Relaxed crystal structures

ScIn5O4 (P-3m1), relaxed in r2SCAN:
{"group": "P-3m1", "cell": {"a": 3.217, "c": 19.573}, "sites": [["Sc", "1a", 0, 0, 0], ["In", "1b", 0, 0, 0.5], ["In", "2d", "1/3", "2/3", 0.167], ["In", "2d", "1/3", "2/3", 0.3243], ["O", "2c", 0, 0, 0.382], ["O", "2d", "1/3", "2/3", 0.0531]]}

ScIn5O4 (P4/nmm), relaxed in r2SCAN:
{"group": "P4/nmm", "origin": 1, "cell": {"a": 3.91, "c": 51.489}, "sites": [["O", "2a", 0, 0, 0], ["In", "2c", 0, 0.5, 0.0193], ["In", "2c", 0, 0.5, 0.0731], ["O", "4f", 0, 0, 0.0923], ["Sc", "2c", 0, 0.5, 0.8918], ["O", "2c", 0, 0.5, 0.8553], ["Sc", "2c", 0, 0.5, 0.8188], ["O", "4f", 0, 0, 0.1971], ["In", "2c", 0, 0.5, 0.2163], ["In", "2c", 0, 0.5, 0.2702], ["O", "4f", 0, 0, 0.2894], ["In", "2c", 0, 0.5, 0.6906], ["In", "2c", 0, 0.5, 0.3484], ["In", "2c", 0, 0.5, 0.6197], ["In", "2c", 0, 0.5, 0.4147], ["In", "2c", 0, 0.5, 0.5515], ["In", "2c", 0, 0.5, 0.4828]]}

ScIn5O4 (P2/m), relaxed in r2SCAN:
{"group": "P2/m", "cell": {"a": 5.587, "b": 3.232, "c": 9.929, "beta": 100.68}, "sites": [["Sc", "1a", 0, 0, 0], ["In", "1e", 0.5, 0.5, 0], ["O", "2m", 0.3643, 0, 0.1115], ["O", "2n", 0.8796, 0.5, 0.11], ["In", "2m", 0.4479, 0, 0.3398], ["In", "2n", 0.9479, 0.5, 0.3381]]}

ScIn5O4 (P2/m), relaxed in r2SCAN:
{"group": "P2/m", "cell": {"a": 8.43, "b": 3.212, "c": 6.891, "beta": 101.75}, "sites": [["Sc", "1a", 0, 0, 0], ["O", "2n", 0.9334, 0.5, 0.1649], ["O", "2m", 0.2534, 0, 0.1404], ["In", "2n", 0.3267, 0.5, 0.9616], ["In", "2m", 0.318, 0, 0.4707], ["In", "1f", 0, 0.5, 0.5]]}

ScIn5O4 (P-3), relaxed in r2SCAN:
{"group": "P-3", "cell": {"a": 5.5, "c": 39.209}, "sites": [["Sc", "2d", "1/3", "2/3", 0.0087], ["O", "6g", 0.3684, 0.3333, 0.0294], ["Sc", "2c", 0, 0, 0.0506], ["Sc", "2d", "1/3", "2/3", 0.9329], ["O", "6g", 0.3017, 0.0081, 0.0884], ["In", "2c", 0, 0, 0.1284], ["In", "2d", "1/3", "2/3", 0.1101], ["O", "6g", 0.0374, 0.6666, 0.1503], ["In", "2d", "1/3", "2/3", 0.1899], ["In", "2d", "1/3", "2/3", 0.8277], ["O", "6g", 0.9648, 0.3337, 0.2127], ["In", "2c", 0, 0, 0.2379], ["In", "2d", "1/3", "2/3", 0.7488], ["In", "6g", 0.6659, -0.0127, 0.3146], ["In", "6g", 0.3344, -0.0004, 0.3881], ["In", "6g", 0.6657, -0.0021, 0.4626]]}

ScIn5O4 (R-3m), relaxed in r2SCAN:
{"group": "R-3m", "cell": {"a": 3.23, "c": 58.576}, "sites": [["Sc", "3a", 0, 0, 0], ["In", "3b", 0, 0, 0.5], ["O", "6c", 0, 0, 0.3157], ["In", "6c", 0, 0, 0.2776], ["In", "6c", 0, 0, 0.2237], ["O", "6c", 0, 0, 0.1858]]}

ScIn5O4 (R-3m), relaxed in r2SCAN:
{"group": "R-3m", "cell": {"a": 3.227, "c": 116.98}, "sites": [["Sc", "6c", 0, 0, 0.1253], ["In", "6c", 0, 0, 0.0134], ["In", "6c", 0, 0, 0.2359], ["In", "6c", 0, 0, 0.2628], ["In", "6c", 0, 0, 0.3753], ["In", "6c", 0, 0, 0.4865], ["O", "6c", 0, 0, 0.0324], ["O", "6c", 0, 0, 0.2169], ["O", "6c", 0, 0, 0.2818], ["O", "6c", 0, 0, 0.4675]]}
